Relaxed point defects in ReTe2 (P-1)

Each is one defect in a periodic cell, named by the atoms that it adds and removes. Nearby atoms may have rearranged, and its site needn't be the most stable one. Unless it was free, the lattice is the bulk crystal's, which may come from another functional.

W in place of one Te atom (Re16Te31W, atomic moments summing to 1.6 μB), relaxed in r2SCAN+rVV10:
48
Lattice="1.7903 -7.8816 -7.273 -8.8251 -1.6169 -7.0138 8.7446 4.6643 -7.0186" pbc="T T T"
Te 0.95 -5.948 -16.359
Te -2.712 -5.624 -16.063
Te 0.737 0.634 -15.933
Te -0.828 -2.786 -15.711
Te 2.546 -2.581 -15.527
W 6.31 -2.921 -15.306
Re -0.625 -5.253 -14.35
Re -5.944 -7.617 -14.269
Re 2.379 -5.091 -14.295
Re -2.911 -7.471 -14.247
Re 4.665 -1.382 -14.17
Re 2.823 1.016 -14.235
Re -2.422 -1.362 -14.108
Re 0.575 -1.184 -14.086
Te -2.571 -3.879 -12.905
Te 4.46 -3.863 -12.947
Te 0.886 2.42 -12.793
Te 0.771 -3.646 -12.73
Te 7.856 -3.637 -12.711
Te -0.838 -7.078 -12.512
Te 2.641 -0.778 -12.372
Te -4.462 -6.79 -12.226
Te -0.977 -0.505 -12.06
Te 6.018 -0.455 -12.054
Te 2.7 -4.321 -9.292
Te -4.318 -4.403 -9.209
Te 6.122 1.988 -9.119
Te -0.935 -4.048 -8.949
Te 2.583 2.347 -8.813
Te 0.68 -7.258 -8.631
Te -6.123 -1.186 -8.583
Te 0.954 -1.161 -8.623
Te -2.739 -0.988 -8.386
Te 4.302 -0.953 -8.438
Re 1.179 -3.605 -7.26
Re -2.902 -3.503 -7.153
Re 4.155 -3.479 -7.238
Re -1.188 -5.838 -7.077
Re 7.612 2.794 -7.086
Re -0.657 0.266 -7.04
Re 2.363 0.439 -6.997
Re 4.648 2.636 -7.012
Te -0.8 -2.246 -5.819
Te -4.516 -2.037 -5.606
Te 2.572 -2.019 -5.643
Te 0.988 -5.424 -5.418
Te 4.441 0.726 -5.247
Te 0.785 1.11 -4.984

W in place of one Te atom (Re16Te31W, charge +2), relaxed in r2SCAN+rVV10:
48
Lattice="1.7903 -7.8816 -7.273 -8.8251 -1.6169 -7.0138 8.7446 4.6643 -7.0186" pbc="T T T"
Te 0.964 -5.935 -16.401
Te -2.715 -5.642 -16.102
Te 0.713 0.639 -15.911
Te -0.831 -2.771 -15.713
Te 2.544 -2.574 -15.494
W 6.4 -2.885 -15.135
Re -0.623 -5.259 -14.391
Re -2.926 -7.472 -14.275
Re 2.387 -5.097 -14.312
Re 4.69 -1.375 -14.164
Re 2.818 1.006 -14.236
Re -2.427 -1.36 -14.107
Re 0.574 -1.185 -14.069
Te 4.445 -3.869 -12.975
Te -2.573 -3.896 -12.942
Te 0.894 2.423 -12.785
Te 0.76 -3.667 -12.743
Te 7.868 -3.655 -12.668
Te -0.833 -7.083 -12.561
Te 2.642 -0.773 -12.356
Te -4.472 -6.775 -12.261
Te -0.983 -0.555 -12.03
Te 5.994 -0.426 -12.014
Te 2.69 -4.332 -9.325
Te -4.313 -4.398 -9.203
Te 6.111 2.033 -9.086
Te -0.955 -4.081 -8.95
Te 2.624 2.38 -8.802
Te 0.965 -1.158 -8.65
Te 0.651 -7.289 -8.593
Te -6.143 -1.194 -8.59
Te -2.749 -0.984 -8.411
Te 4.314 -0.951 -8.443
Re 2.86 -6.001 -7.272
Re 1.158 -3.614 -7.298
Re 4.151 -3.485 -7.28
Re -2.896 -3.495 -7.144
Re -0.654 0.268 -7.086
Re -1.159 -5.777 -6.998
Re 2.366 0.435 -7.034
Re 7.605 2.779 -7.032
Re 4.647 2.617 -6.95
Te -0.803 -2.231 -5.853
Te 2.568 -2.034 -5.681
Te -4.522 -2.029 -5.623
Te 1.027 -5.356 -5.375
Te 4.425 0.672 -5.241
Te 0.781 1.084 -5.014

W in place of one Te atom (Re16Te31W, charge -2), loosely relaxed in r2SCAN+rVV10:
48
Lattice="1.7903 -7.8816 -7.273 -8.8251 -1.6169 -7.0138 8.7446 4.6643 -7.0186" pbc="T T T"
Te 0.959 -5.949 -16.369
Te -2.719 -5.618 -16.075
Te 0.734 0.625 -15.961
Te -0.838 -2.782 -15.725
Te 2.552 -2.593 -15.535
W 6.375 -3.017 -15.366
Re -0.634 -5.254 -14.361
Re -5.944 -7.612 -14.27
Re -2.914 -7.478 -14.259
Re 2.364 -5.092 -14.295
Re 2.825 1.005 -14.263
Re 4.697 -1.421 -14.209
Re -2.427 -1.365 -14.115
Re 0.572 -1.186 -14.102
Te -2.577 -3.87 -12.908
Te 4.453 -3.863 -12.918
Te 0.88 2.413 -12.826
Te 0.76 -3.643 -12.741
Te 7.889 -3.621 -12.674
Te -0.847 -7.082 -12.513
Te 2.654 -0.808 -12.399
Te -4.468 -6.797 -12.227
Te -0.983 -0.492 -12.076
Te 6.01 -0.483 -12.074
Te 2.691 -4.326 -9.298
Te -4.302 -4.431 -9.238
Te 6.106 2.011 -9.155
Te -0.925 -4.053 -8.961
Te 2.564 2.384 -8.834
Te 0.618 -7.276 -8.706
Te -6.134 -1.191 -8.593
Te 0.942 -1.161 -8.647
Te -2.737 -0.997 -8.399
Te 4.287 -0.94 -8.43
Re 1.201 -3.586 -7.261
Re -2.906 -3.52 -7.174
Re 4.151 -3.478 -7.241
Re -1.219 -5.888 -7.102
Re 7.599 2.795 -7.112
Re -0.66 0.266 -7.049
Re 2.338 0.438 -6.993
Re 4.671 2.695 -7.005
Te -0.803 -2.255 -5.836
Te -4.518 -2.052 -5.624
Te 2.578 -2.003 -5.642
Te 0.981 -5.434 -5.43
Te 4.427 0.758 -5.231
Te 0.772 1.113 -4.981

W in place of one Te atom (Re16Te31W, charge -1, atomic moments summing to 0.8 μB), relaxed in r2SCAN+rVV10:
48
Lattice="1.7903 -7.8816 -7.273 -8.8251 -1.6169 -7.0138 8.7446 4.6643 -7.0186" pbc="T T T"
Te 0.95 -5.953 -16.358
Te -2.713 -5.619 -16.063
Te 0.741 0.631 -15.942
Te -0.828 -2.788 -15.712
Te 2.544 -2.586 -15.535
W 6.276 -2.925 -15.34
Re -5.934 -7.614 -14.27
Re -0.628 -5.252 -14.346
Re 2.372 -5.089 -14.292
Re -2.911 -7.474 -14.244
Re 4.666 -1.39 -14.184
Re 2.826 1.012 -14.244
Re -2.42 -1.361 -14.109
Re 0.574 -1.184 -14.088
Te -2.571 -3.873 -12.896
Te 4.455 -3.859 -12.943
Te 0.889 2.421 -12.798
Te 0.769 -3.641 -12.729
Te 7.873 -3.635 -12.685
Te -0.842 -7.08 -12.503
Te 2.63 -0.778 -12.363
Te -4.468 -6.792 -12.214
Te -0.976 -0.496 -12.061
Te 6.019 -0.473 -12.055
Te 2.701 -4.314 -9.29
Te -4.309 -4.409 -9.223
Te 6.125 1.99 -9.125
Te -0.925 -4.062 -8.941
Te 2.568 2.348 -8.831
Te 0.676 -7.261 -8.626
Te -6.118 -1.19 -8.585
Te 0.952 -1.156 -8.624
Te -2.737 -0.99 -8.384
Te 4.299 -0.949 -8.429
Re 1.208 -3.579 -7.25
Re -2.902 -3.512 -7.159
Re 4.158 -3.477 -7.229
Re -1.22 -5.888 -7.091
Re 7.617 2.795 -7.095
Re -0.658 0.266 -7.035
Re 2.356 0.446 -6.989
Re 4.65 2.664 -7.024
Te -0.796 -2.256 -5.821
Te -4.515 -2.045 -5.607
Te 2.588 -2.007 -5.627
Te 0.997 -5.43 -5.416
Te 4.445 0.751 -5.241
Te 0.779 1.115 -4.976

W in place of one Te atom (Re16Te31W, charge +1, atomic moments summing to 0.7 μB), relaxed in r2SCAN+rVV10:
48
Lattice="1.7903 -7.8816 -7.273 -8.8251 -1.6169 -7.0138 8.7446 4.6643 -7.0186" pbc="T T T"
Te 0.951 -5.947 -16.366
Te -2.713 -5.623 -16.068
Te 0.733 0.641 -15.932
Te -0.827 -2.786 -15.715
Te 2.545 -2.578 -15.539
W 6.32 -2.87 -15.24
Re -0.623 -5.253 -14.355
Re -5.954 -7.622 -14.269
Re -2.917 -7.471 -14.254
Re 2.387 -5.091 -14.304
Re 4.67 -1.364 -14.175
Re 2.822 1.019 -14.238
Re -2.421 -1.367 -14.109
Re 0.581 -1.184 -14.089
Te 4.459 -3.863 -12.977
Te -2.57 -3.885 -12.908
Te 0.888 2.419 -12.783
Te 7.862 -3.657 -12.713
Te 0.774 -3.649 -12.734
Te -0.841 -7.076 -12.519
Te 2.637 -0.768 -12.369
Te -4.462 -6.791 -12.231
Te -0.973 -0.526 -12.055
Te 6.01 -0.439 -12.043
Te 2.698 -4.325 -9.296
Te -4.323 -4.387 -9.212
Te 6.121 1.984 -9.111
Te -0.94 -4.059 -8.946
Te 2.594 2.322 -8.814
Te 0.683 -7.275 -8.629
Te -6.131 -1.184 -8.588
Te 0.956 -1.162 -8.62
Te -2.744 -0.982 -8.39
Te 4.306 -0.96 -8.441
Re 1.164 -3.619 -7.267
Re 4.154 -3.483 -7.244
Re -1.184 -5.818 -7.058
Re -2.899 -3.489 -7.149
Re 7.614 2.784 -7.078
Re -0.658 0.265 -7.045
Re 2.365 0.434 -7.002
Re 4.644 2.624 -7.008
Te -0.802 -2.243 -5.819
Te -4.52 -2.03 -5.608
Te 2.569 -2.027 -5.648
Te 1.001 -5.406 -5.395
Te 4.441 0.712 -5.252
Te 0.785 1.11 -4.989

W in place of one Te atom (Re16Te31W, charge -4), relaxed in r2SCAN+rVV10:
48
Lattice="1.7903 -7.8816 -7.273 -8.8251 -1.6169 -7.0138 8.7446 4.6643 -7.0186" pbc="T T T"
Te 0.993 -5.995 -16.382
Te -2.733 -5.764 -16.254
Te 0.774 0.632 -15.879
Te -0.854 -2.835 -15.686
Te 6.222 -2.811 -15.71
Te 2.514 -2.589 -15.471
Re -0.759 -5.248 -14.399
Re 2.368 -5.095 -14.28
Re -5.894 -7.612 -14.214
Re -2.89 -7.413 -14.225
Re 2.87 1.022 -14.153
Re -2.419 -1.428 -14.086
Re 4.62 -1.357 -14.131
Re 0.555 -1.219 -14.047
W -2.588 -4.046 -13.357
Te 4.453 -3.877 -12.915
Te 7.841 -3.646 -12.727
Te 0.942 2.426 -12.703
Te 0.648 -3.689 -12.649
Te -0.816 -7.114 -12.489
Te 2.639 -0.833 -12.323
Te -4.262 -6.476 -12.167
Te 6.06 -0.486 -12.075
Te -1.005 -0.541 -12.03
Te 2.641 -4.421 -9.33
Te -4.342 -4.344 -9.165
Te 6.199 1.936 -9.092
Te -0.967 -4.047 -8.949
Te 2.535 2.276 -8.817
Te 0.953 -1.204 -8.621
Te 0.84 -7.246 -8.495
Te -6.088 -1.206 -8.507
Te -2.733 -0.99 -8.365
Te 4.32 -0.938 -8.446
Re 1.124 -3.66 -7.28
Re 4.226 -3.426 -7.343
Re -1.119 -5.86 -7.072
Re -2.897 -3.486 -7.11
Re 4.649 2.635 -7.075
Re -0.62 0.234 -7.04
Re 2.342 0.409 -7
Re 7.646 2.796 -7.035
Te -0.778 -2.256 -5.8
Te 2.589 -2.052 -5.663
Te -4.476 -1.984 -5.539
Te 1.011 -5.422 -5.364
Te 4.464 0.702 -5.259
Te 0.795 1.1 -4.974

W in place of one Te atom (Re16Te31W, charge -3, atomic moments summing to 0.8 μB), loosely relaxed in r2SCAN+rVV10:
48
Lattice="1.7903 -7.8816 -7.273 -8.8251 -1.6169 -7.0138 8.7446 4.6643 -7.0186" pbc="T T T"
Te 0.99 -6.001 -16.368
Te -2.751 -5.744 -16.217
Te 0.759 0.653 -15.861
Te -0.845 -2.809 -15.69
Te 6.206 -2.8 -15.684
Te 2.511 -2.58 -15.451
Re -0.762 -5.234 -14.399
Re 2.357 -5.087 -14.261
Re -5.906 -7.61 -14.181
Re -2.9 -7.409 -14.211
Re -2.417 -1.403 -14.081
Re 4.609 -1.347 -14.105
Re 2.853 1.031 -14.146
Re 0.546 -1.199 -14.04
W -2.535 -3.971 -13.356
Te 4.433 -3.868 -12.887
Te 7.823 -3.644 -12.702
Te 0.924 2.422 -12.688
Te 0.634 -3.657 -12.627
Te -0.842 -7.071 -12.473
Te 2.625 -0.824 -12.311
Te -4.352 -6.586 -12.163
Te -1.009 -0.528 -12.016
Te 6.045 -0.478 -12.048
Te 2.64 -4.39 -9.269
Te -4.342 -4.342 -9.143
Te 6.181 1.968 -9.076
Te -0.971 -4.03 -8.909
Te 2.527 2.269 -8.79
Te 0.951 -1.197 -8.584
Te 0.822 -7.233 -8.48
Te -6.105 -1.195 -8.49
Te 4.318 -0.956 -8.395
Te -2.74 -0.981 -8.337
Re 4.209 -3.434 -7.265
Re 1.115 -3.647 -7.224
Re -2.907 -3.479 -7.082
Re -1.134 -5.851 -7.047
Re -0.628 0.24 -7.012
Re 2.347 0.414 -6.963
Re 4.627 2.64 -7.048
Re 7.635 2.812 -7.018
Te -0.802 -2.24 -5.759
Te 2.586 -2.043 -5.618
Te -4.494 -1.984 -5.525
Te 0.985 -5.436 -5.343
Te 4.463 0.727 -5.226
Te 0.783 1.115 -4.951

W in place of one Te atom (Re16Te31W, charge +1, atomic moments summing to 0.8 μB), loosely relaxed in HSE06:
48
Lattice="1.7903 -7.8816 -7.273 -8.8251 -1.6169 -7.0138 8.7446 4.6643 -7.0186" pbc="T T T"
Te 0.952 -5.959 -16.331
Te -2.719 -5.617 -16.039
Te 0.729 0.647 -15.901
Te -0.826 -2.798 -15.68
Te 2.54 -2.573 -15.512
W 6.327 -2.868 -15.203
Re -5.96 -7.621 -14.272
Re -2.921 -7.465 -14.257
Re -0.623 -5.261 -14.349
Re 2.389 -5.089 -14.308
Re 4.67 -1.363 -14.172
Re 2.821 1.02 -14.232
Re -2.423 -1.378 -14.103
Re 0.579 -1.182 -14.095
Te 4.461 -3.864 -13.011
Te -2.569 -3.892 -12.931
Te 0.772 -3.642 -12.771
Te 0.886 2.42 -12.814
Te 7.857 -3.653 -12.749
Te -0.831 -7.089 -12.55
Te 2.641 -0.776 -12.4
Te -4.475 -6.778 -12.268
Te -0.977 -0.519 -12.089
Te 6.005 -0.423 -12.078
Te 2.699 -4.317 -9.262
Te -4.318 -4.385 -9.177
Te 6.129 1.957 -9.076
Te -0.941 -4.044 -8.914
Te 2.589 2.313 -8.788
Te 0.685 -7.279 -8.608
Te -6.13 -1.188 -8.554
Te 0.964 -1.169 -8.594
Te -2.75 -0.977 -8.36
Te 4.308 -0.963 -8.421
Re 1.162 -3.614 -7.259
Re 4.152 -3.474 -7.247
Re -1.175 -5.808 -7.057
Re -2.897 -3.481 -7.147
Re 7.611 2.787 -7.081
Re -0.654 0.255 -7.046
Re 2.371 0.429 -7.008
Re 4.642 2.612 -7.005
Te -0.796 -2.245 -5.838
Te 2.566 -2.022 -5.676
Te -4.524 -2.021 -5.639
Te 1.005 -5.4 -5.416
Te 4.444 0.701 -5.278
Te 0.788 1.112 -5.026

W in place of one Te atom (Re16Te31W, atomic moments summing to 1.6 μB), loosely relaxed in HSE06:
48
Lattice="1.7903 -7.8816 -7.273 -8.8251 -1.6169 -7.0138 8.7446 4.6643 -7.0186" pbc="T T T"
Te 0.948 -5.956 -16.325
Te -2.717 -5.618 -16.036
Te 0.731 0.647 -15.901
Te -0.825 -2.795 -15.678
Te 2.542 -2.575 -15.5
W 6.311 -2.921 -15.283
Re -5.95 -7.618 -14.276
Re -2.912 -7.468 -14.254
Re -0.628 -5.257 -14.342
Re 2.377 -5.088 -14.298
Re 4.664 -1.38 -14.161
Re 2.82 1.018 -14.227
Re -2.423 -1.372 -14.103
Re 0.575 -1.18 -14.093
Te 4.46 -3.866 -12.985
Te -2.57 -3.883 -12.926
Te 0.767 -3.637 -12.765
Te 0.885 2.423 -12.819
Te 7.847 -3.634 -12.742
Te -0.832 -7.088 -12.542
Te 2.646 -0.786 -12.4
Te -4.473 -6.782 -12.266
Te -0.979 -0.5 -12.092
Te 6.017 -0.444 -12.088
Te 2.703 -4.311 -9.259
Te -4.314 -4.406 -9.17
Te 6.132 1.966 -9.083
Te -0.937 -4.046 -8.917
Te 2.576 2.345 -8.784
Te 0.684 -7.268 -8.609
Te -6.121 -1.191 -8.553
Te 0.958 -1.167 -8.595
Te -2.744 -0.986 -8.362
Te 4.304 -0.955 -8.418
Re 1.179 -3.6 -7.252
Re 4.158 -3.471 -7.241
Re -1.176 -5.832 -7.075
Re -2.898 -3.495 -7.15
Re 7.61 2.796 -7.085
Re -0.658 0.257 -7.04
Re 2.367 0.437 -7.006
Re 4.647 2.624 -7.012
Te -0.795 -2.248 -5.838
Te 2.571 -2.012 -5.672
Te -4.517 -2.029 -5.635
Te 0.991 -5.422 -5.441
Te 4.445 0.718 -5.275
Te 0.785 1.111 -5.02

W in place of one Te atom (Re16Te31W, charge -1, atomic moments summing to 0.8 μB), loosely relaxed in HSE06:
48
Lattice="1.7903 -7.8816 -7.273 -8.8251 -1.6169 -7.0138 8.7446 4.6643 -7.0186" pbc="T T T"
Te 0.948 -5.963 -16.324
Te -2.717 -5.611 -16.033
Te 0.731 0.647 -15.907
Te -0.829 -2.795 -15.676
Te 2.536 -2.577 -15.503
W 6.269 -2.928 -15.318
Re -5.939 -7.616 -14.277
Re -2.91 -7.471 -14.252
Re -0.628 -5.256 -14.34
Re 2.372 -5.085 -14.297
Re 4.662 -1.389 -14.173
Re 2.824 1.009 -14.238
Re -2.425 -1.365 -14.102
Re 0.567 -1.176 -14.091
Te 4.454 -3.86 -12.982
Te -2.57 -3.876 -12.92
Te 0.767 -3.631 -12.766
Te 0.889 2.422 -12.828
Te 7.863 -3.633 -12.713
Te -0.833 -7.093 -12.537
Te 2.636 -0.791 -12.396
Te -4.478 -6.785 -12.259
Te -0.986 -0.482 -12.092
Te 6.018 -0.467 -12.085
Te 2.706 -4.306 -9.258
Te -4.3 -4.414 -9.182
Te 6.13 1.972 -9.087
Te -0.92 -4.07 -8.905
Te 2.563 2.351 -8.803
Te 0.679 -7.268 -8.604
Te -6.114 -1.196 -8.555
Te 0.962 -1.161 -8.596
Te -2.739 -0.993 -8.358
Te 4.303 -0.95 -8.409
Re 1.218 -3.567 -7.242
Re -2.894 -3.509 -7.154
Re 4.161 -3.47 -7.232
Re -1.217 -5.896 -7.088
Re 7.61 2.802 -7.093
Re -0.657 0.258 -7.035
Re 2.362 0.448 -6.999
Re 4.647 2.653 -7.02
Te -0.788 -2.255 -5.84
Te 2.593 -1.994 -5.653
Te -4.517 -2.038 -5.64
Te 0.996 -5.433 -5.449
Te 4.446 0.745 -5.268
Te 0.783 1.118 -5.014

W in place of one Te atom (Re16Te31W, charge -2), loosely relaxed in HSE06:
48
Lattice="1.7903 -7.8816 -7.273 -8.8251 -1.6169 -7.0138 8.7446 4.6643 -7.0186" pbc="T T T"
Te 0.956 -5.959 -16.333
Te -2.727 -5.61 -16.047
Te 0.737 0.63 -15.926
Te -0.835 -2.788 -15.697
Te 2.548 -2.592 -15.504
W 6.362 -3.021 -15.356
Re -0.64 -5.257 -14.359
Re -5.94 -7.623 -14.276
Re -2.912 -7.472 -14.262
Re 2.356 -5.088 -14.295
Re 2.827 1.004 -14.254
Re 4.696 -1.428 -14.193
Re -2.422 -1.369 -14.116
Re 0.573 -1.184 -14.104
Te -2.581 -3.872 -12.938
Te 4.45 -3.873 -12.943
Te 0.752 -3.637 -12.774
Te 0.887 2.409 -12.843
Te 7.894 -3.612 -12.703
Te -0.842 -7.087 -12.543
Te 2.659 -0.82 -12.428
Te -4.478 -6.783 -12.271
Te -0.988 -0.484 -12.11
Te 6.006 -0.475 -12.104
Te 2.696 -4.333 -9.269
Te -4.296 -4.448 -9.195
Te 6.123 2.004 -9.117
Te -0.934 -4.064 -8.932
Te 2.556 2.399 -8.8
Te 0.638 -7.27 -8.661
Te -6.122 -1.2 -8.564
Te 0.937 -1.169 -8.618
Te -2.74 -0.993 -8.372
Te 4.285 -0.934 -8.409
Re 1.199 -3.591 -7.262
Re -2.904 -3.515 -7.172
Re 4.147 -3.472 -7.25
Re -1.219 -5.888 -7.101
Re 7.609 2.8 -7.112
Re -0.663 0.259 -7.044
Re 2.326 0.431 -6.997
Re 4.684 2.718 -7.011
Te -0.797 -2.26 -5.861
Te -4.518 -2.042 -5.65
Te 2.574 -1.996 -5.676
Te 0.984 -5.443 -5.467
Te 4.426 0.766 -5.272
Te 0.769 1.121 -5.011

W in place of one Te atom (Re16Te31W, charge +2), loosely relaxed in HSE06:
48
Lattice="1.7903 -7.8816 -7.273 -8.8251 -1.6169 -7.0138 8.7446 4.6643 -7.0186" pbc="T T T"
Te 0.957 -5.929 -16.357
Te -2.71 -5.633 -16.073
Te 0.707 0.652 -15.886
Te -0.828 -2.785 -15.687
Te 2.541 -2.573 -15.476
W 6.402 -2.882 -15.102
Re -0.624 -5.254 -14.372
Re -2.918 -7.471 -14.283
Re 2.387 -5.091 -14.31
Re 4.686 -1.375 -14.16
Re 2.814 1.012 -14.234
Re -2.427 -1.375 -14.109
Re 0.577 -1.185 -14.088
Te -2.57 -3.898 -12.954
Te 4.448 -3.871 -13.012
Te 0.761 -3.651 -12.771
Te 0.894 2.429 -12.814
Te 7.863 -3.654 -12.706
Te -0.831 -7.086 -12.582
Te 2.641 -0.771 -12.389
Te -4.474 -6.778 -12.301
Te -0.979 -0.564 -12.072
Te 5.978 -0.404 -12.045
Te 2.704 -4.32 -9.291
Te -4.313 -4.395 -9.167
Te 6.116 2.006 -9.053
Te -0.96 -4.063 -8.91
Te 2.614 2.37 -8.773
Te 0.64 -7.293 -8.569
Te -6.131 -1.198 -8.565
Te 0.965 -1.168 -8.615
Te -2.749 -0.99 -8.385
Te 4.31 -0.957 -8.418
Re 2.864 -6.004 -7.281
Re 1.162 -3.617 -7.291
Re 4.16 -3.481 -7.279
Re -2.901 -3.486 -7.139
Re -0.66 0.265 -7.082
Re -1.163 -5.767 -6.995
Re 2.367 0.431 -7.035
Re 7.603 2.776 -7.036
Re 4.645 2.606 -6.946
Te -0.794 -2.235 -5.874
Te 2.569 -2.033 -5.708
Te -4.532 -2.019 -5.65
Te 1.037 -5.365 -5.408
Te 4.431 0.657 -5.278
Te 0.78 1.09 -5.047
